Relaxed surfaces of Cs4BGa3Te8 (Cc)

Miller indices refer to the conventional cell with roughly a = 11.6 Å, b = 11.6 Å, c = 17.9 Å, beta = 99.3°. A slab's termination, or an adsorbate's site, needn't be the most stable one. Unless it was free, the lattice is the bulk crystal's, which may come from another functional.

A (001) slab (2 B, 8 Cs, 6 Ga and 16 Te atoms), relaxed in r2SCAN+rVV10 with the first 12 atoms held:
32
Lattice="8.239 0 0 -0.0048 8.239 0 0 0 31.0634" pbc="T T F"
B 7.147 2.068 12.626
Ga 7.146 6.163 12.604
Cs 3.026 4.073 13.751
Cs 3.022 8.227 13.894
Te 7.147 0.207 14.074
Te 7.144 3.913 14.083
Te 3.066 6.138 16.981
Te 2.909 2.037 17.111
Cs 7.272 2.048 17.446
Cs 7.177 6.157 17.359
Ga 3.025 4.144 18.692
Ga 3.023 8.153 18.675
Te 7.146 4.049 8.112
Te 3.027 3.915 8.268
Cs 3.031 0.072 8.807
Cs 7.145 8.173 8.787
Ga 0.898 4.009 9.816
Ga 5.156 4.009 9.816
Te 1.081 6.214 11.201
Te 4.972 6.213 11.201
Te 0.83 1.942 11.414
Te 5.225 1.941 11.413
Te 5.27 0.065 19.967
Te 5.269 4.003 19.978
Te 0.926 4.248 20.214
Te 0.927 8.057 20.205
Ga 5.177 6.158 21.44
B 1.1 6.155 21.461
Cs 3.101 2.031 22.405
Cs 7.205 2.031 22.621
Te 2.936 6.157 22.915
Te 7.475 6.157 22.891

A (110) slab (4 B, 16 Cs, 12 Ga and 32 Te atoms), relaxed in r2SCAN+rVV10 with the first 31 atoms held:
64
Lattice="8.239 0 0 -1.9856 17.6932 0 0 0 31.9097" pbc="T T F"
Te 1.995 13.621 12.493
Te 6.345 13.612 12.489
Ga 4.173 15.028 12.553
Te 2.078 1.687 13.02
Cs 6.189 2.061 13.081
B 0.083 6.093 13.535
Ga 4.178 6.071 13.534
Te 1.928 7.541 13.696
Te 6.461 7.532 13.696
Cs 4.172 10.793 14.098
Cs 0.063 10.869 14.2
Cs 0.049 16.079 14.749
Te 4.169 16.232 14.986
Ga 2.035 3.145 15.212
Te -0.074 4.66 15.3
Te 4.272 4.421 15.533
Te 2.249 13.391 16.377
Te 6.084 13.385 16.381
B 4.169 14.585 16.673
Te 1.917 1.352 17.146
Cs 6.279 1.684 17.194
Cs 2.086 6.749 17.754
Cs 6.24 6.891 17.769
Te 0.05 10.101 18.014
Te 4.151 9.953 18.158
Ga 6.165 11.642 18.306
Ga 2.156 11.658 18.308
Te 4.165 15.825 18.67
Cs 0.048 15.478 18.792
Ga 2.032 2.686 19.417
Te 4.273 3.994 19.399
Te 2.272 14.331 8.192
Te 6.027 14.31 8.202
Cs 6.019 2.474 8.73
Te 1.816 2.523 8.754
B 4.152 15.095 8.979
Te 0.042 11.012 9.773
Cs 2.058 7.668 9.853
Cs 6.237 7.877 9.911
Te 4.13 10.86 10.058
Ga 6.166 12.527 10.135
Ga 2.13 12.559 10.132
Cs 0.016 16.622 10.325
Te 4.152 16.723 10.521
Ga 1.987 3.5 11.079
Te 4.227 4.901 11.175
Te -0.079 5.06 11.511
Te -0.07 4.175 19.673
Te 2.048 12.715 20.707
Te 6.31 12.706 20.699
Ga 4.183 14.247 20.804
Te 2.092 0.797 21.296
Cs 6.228 1.175 21.535
Ga 4.202 5.143 21.741
B 0.108 5.269 21.665
Te 1.988 6.684 21.725
Te 6.445 6.653 21.759
Cs 0.076 9.819 21.844
Cs 4.189 9.8 21.936
Ga 2.083 2.732 23
Cs 0.074 15.128 23.126
Te 4.192 15.4 23.051
Te -0.052 3.977 23.528
Te 4.289 3.588 23.865

A (023) slab (6 B, 24 Cs, 18 Ga and 48 Te atoms), relaxed in r2SCAN+rVV10 with the first 32 atoms held:
96
Lattice="11.6483 0 0 3.0153 24.7941 0 0 0 28.2462" pbc="T T F"
Cs 10.971 19.922 12.322
Te 10.929 11.753 12.447
Te 10.956 16.059 12.383
B 3.706 18.004 12.452
Te 4.95 16.102 12.627
Te 5.009 19.959 12.552
Cs 5.185 12.111 12.748
Ga 9.489 13.94 12.675
Cs 3.616 6.363 13.288
Te 12.337 23.283 13.505
Ga 10.894 0.602 13.621
Te 3.785 2.486 13.553
Te 9.464 2.769 13.577
B 10.935 4.511 13.554
Te 9.619 6.465 13.642
Cs 6.62 23.384 13.755
Cs 8.035 17.748 14.306
Te 2.39 18.103 14.405
Ga 12.426 15.921 14.516
Te 2.381 13.882 14.559
Te 2.093 9.703 14.695
Ga 12.323 11.929 14.674
Cs 8.024 9.953 14.794
Te 8.06 13.908 14.842
Cs 6.551 4.392 15.472
Te 0.589 4.622 15.508
Ga 2.182 2.454 15.592
Te 9.524 21.047 15.568
Te 0.712 0.322 15.742
Ga 10.918 23.274 15.731
Te 6.354 0.566 15.784
Cs 3.78 21.35 15.924
Cs 7.105 24.011 7.61
Te 5.258 20.246 8.118
Te 5.076 15.759 8.279
Cs 10.782 16.569 8.492
Te 10.86 20.25 8.463
Cs 7.612 10.278 8.675
Te 10.729 24.019 8.66
Ga 4.207 18.061 8.881
Te 9.348 6.929 9.084
Te 3.87 6.942 9.162
B 9.978 22.052 9.155
Te 3.364 2.649 9.323
Cs 9.764 2.895 9.467
Te 3.816 10.445 9.719
Ga 4.768 4.687 9.941
Cs 13.891 21.988 9.94
B 4.769 8.607 10.268
Te 8.149 17.968 10.426
Ga 6.593 20.013 10.421
Te 7.959 13.791 10.516
Ga 6.499 15.983 10.537
Te 2.304 18.092 10.623
Te 8.195 22.13 10.566
Cs 2.205 14.074 10.742
Cs 12.224 8.463 11.041
Ga 8.226 6.57 11.303
Te 0.694 0.349 11.409
Te 6.733 4.357 11.468
Ga 2.025 2.586 11.635
Te 12.176 4.706 11.662
Te 6.362 8.545 11.766
Cs 6.618 0.669 11.902
Te 5.235 7.815 16.354
B 9.613 13.923 16.518
Cs 5.061 15.792 16.452
Te 4.988 11.969 16.72
Te 10.76 11.975 16.75
Te 10.869 15.869 16.672
Ga 3.468 9.754 16.982
Cs 11.126 7.989 17.199
Cs 9.583 2.252 17.516
B 4.996 0.44 17.598
Te 6.523 19.124 17.571
Te 6.561 23.473 17.625
Te 3.748 2.385 17.735
Ga 7.984 21.306 17.679
Te 12.527 23.128 17.846
Cs 12.293 19.179 18.113
Ga 7.001 7.741 18.187
Ga 7.053 11.848 18.152
Te 8.348 14.068 18.456
Cs 1.937 13.412 18.727
Te 7.947 5.594 18.91
Te 2.354 9.444 19.207
Ga 10.419 23.169 19.247
Te 8.042 9.803 19.281
Ga 4.551 19.092 19.34
Cs 3.841 5.89 19.38
Te 6.207 0.609 19.59
Te 3.897 16.756 19.912
Te 9.326 20.985 20.015
Te 3.476 21.206 19.962
Cs 7.724 17.137 20.519
Cs 6.367 23.257 21.259

A (11-1) slab (4 B, 16 Cs, 12 Ga and 32 Te atoms), relaxed in r2SCAN+rVV10 with the first 24 atoms held:
64
Lattice="8.239 0 0 -1.9904 18.6599 0 0 0 31.0398" pbc="T T F"
Ga 2.035 2.505 12.563
Ga 4.168 14.778 12.722
Cs 6.24 6.993 13.217
Cs 2.086 6.859 13.266
Te 1.99 13.487 13.286
Te 6.34 13.477 13.286
Cs 0.044 16.685 14.235
Te 4.164 16.928 14.381
Cs 6.279 2.062 14.985
Te 1.917 1.743 15.087
Te 4.273 5.105 15.953
Cs 4.168 11.65 15.969
Cs 0.058 11.763 16.027
Te -0.081 5.387 16.124
Ga 2.032 3.938 16.543
B 4.164 16.187 16.619
Te 2.244 14.985 16.877
Te 6.079 14.98 16.883
Te 6.456 8.543 17.039
Te 1.923 8.551 17.034
B 0.078 7.179 17.525
Ga 4.173 7.159 17.533
Te 4.16 18.178 17.87
Cs 0.043 17.92 18.132
Te 4.277 2.432 7.968
Te -0.088 2.852 8.226
Cs 0.074 9.07 8.257
Cs 4.188 8.801 8.735
Ga 2.07 1.78 9.011
Te 2.28 12.218 9.052
Te 6.07 12.215 9.061
Te 6.456 5.899 9.334
Te 1.927 5.936 9.351
B 4.176 13.269 9.386
Ga 4.175 4.451 9.67
B 0.082 4.532 9.757
Te 4.172 15.34 10.094
Cs 0.054 15.129 10.243
Cs 6.21 0.604 10.828
Te 2.065 0.242 11.075
Ga 2.122 11.512 11.642
Ga 6.206 11.494 11.651
Te -0.074 3.907 11.941
Te 0.054 9.911 11.914
Te 4.28 3.757 12.176
Te 4.153 9.96 12.248
Cs 6.204 3.328 18.887
Te 2.09 2.986 18.964
Ga 2.138 14.276 19.423
Ga 6.151 14.252 19.427
Te -0.074 6.63 19.722
Te 0.037 12.682 19.651
Te 4.129 12.59 19.814
Te 4.234 6.545 20.074
Ga 1.995 5.182 20.462
Ga 4.144 17.549 20.487
Cs 6.232 9.736 20.715
Cs 2.063 9.552 20.78
Te 1.986 16.201 21.113
Te 6.292 16.185 21.115
Te 6.122 1.04 21.853
Cs 1.97 0.894 22.25
Cs 6.051 4.547 22.921
Te 1.833 4.745 22.945

A (110) slab (4 B, 16 Cs, 12 Ga and 32 Te atoms), relaxed in r2SCAN+rVV10 with the first 35 atoms held:
64
Lattice="8.239 0 0 -1.9856 17.6932 0 0 0 34.0944" pbc="T T F"
Te 4.272 4.421 12.511
Te 2.249 13.391 13.355
Te 6.084 13.385 13.359
B 4.169 14.585 13.651
Te 1.917 1.352 14.124
Cs 6.279 1.684 14.172
Cs 2.086 6.749 14.732
Cs 6.24 6.891 14.747
Te 0.05 10.101 14.992
Te 4.151 9.953 15.136
Ga 6.165 11.642 15.284
Ga 2.156 11.658 15.286
Te 4.165 15.825 15.648
Cs 0.048 15.478 15.77
Ga 2.032 2.686 16.395
Te 4.273 3.994 16.377
Te -0.081 4.172 16.655
Te 1.99 12.696 17.657
Te 6.34 12.687 17.654
Ga 4.168 14.103 17.718
Te 2.073 0.762 18.184
Cs 6.184 1.136 18.246
Ga 4.173 5.146 18.698
B 0.078 5.168 18.699
Te 1.923 6.616 18.861
Te 6.456 6.606 18.861
Cs 4.168 9.868 19.263
Cs 0.058 9.944 19.365
Cs 0.044 15.154 19.914
Te 4.164 15.307 20.151
Ga 2.03 2.22 20.376
Te -0.079 3.735 20.465
Te 4.267 3.496 20.698
Te 2.244 12.466 21.542
Te 6.079 12.46 21.545
Te 4.294 5.106 8.12
Te -0.062 5.409 8.522
Ga 2.078 4.082 8.747
Te 2.065 1.792 9.91
Cs 6.221 2.219 9.892
Ga 4.199 6.149 10.544
B 0.105 6.236 10.635
Te 1.968 7.642 10.903
Te 6.459 7.62 10.871
Cs 0.074 10.92 11.366
Cs 4.189 10.643 11.466
Cs 0.063 16.161 11.64
Te 4.174 16.136 11.996
Ga 2.024 3.16 12.221
Te -0.07 4.693 12.308
B 4.164 13.654 21.765
Te 1.925 0.614 22.392
Cs 6.195 0.729 22.507
Cs 2.087 5.918 22.628
Cs 6.236 6.142 22.644
Te 0.046 9.214 23.126
Te 4.13 9.044 23.278
Ga 6.158 10.727 23.5
Ga 2.14 10.759 23.512
Te 4.159 14.891 23.73
Cs 0.029 14.66 24.092
Ga 4.159 12.846 25.3
Te 6.332 11.748 25.921
Te 1.973 11.779 25.931
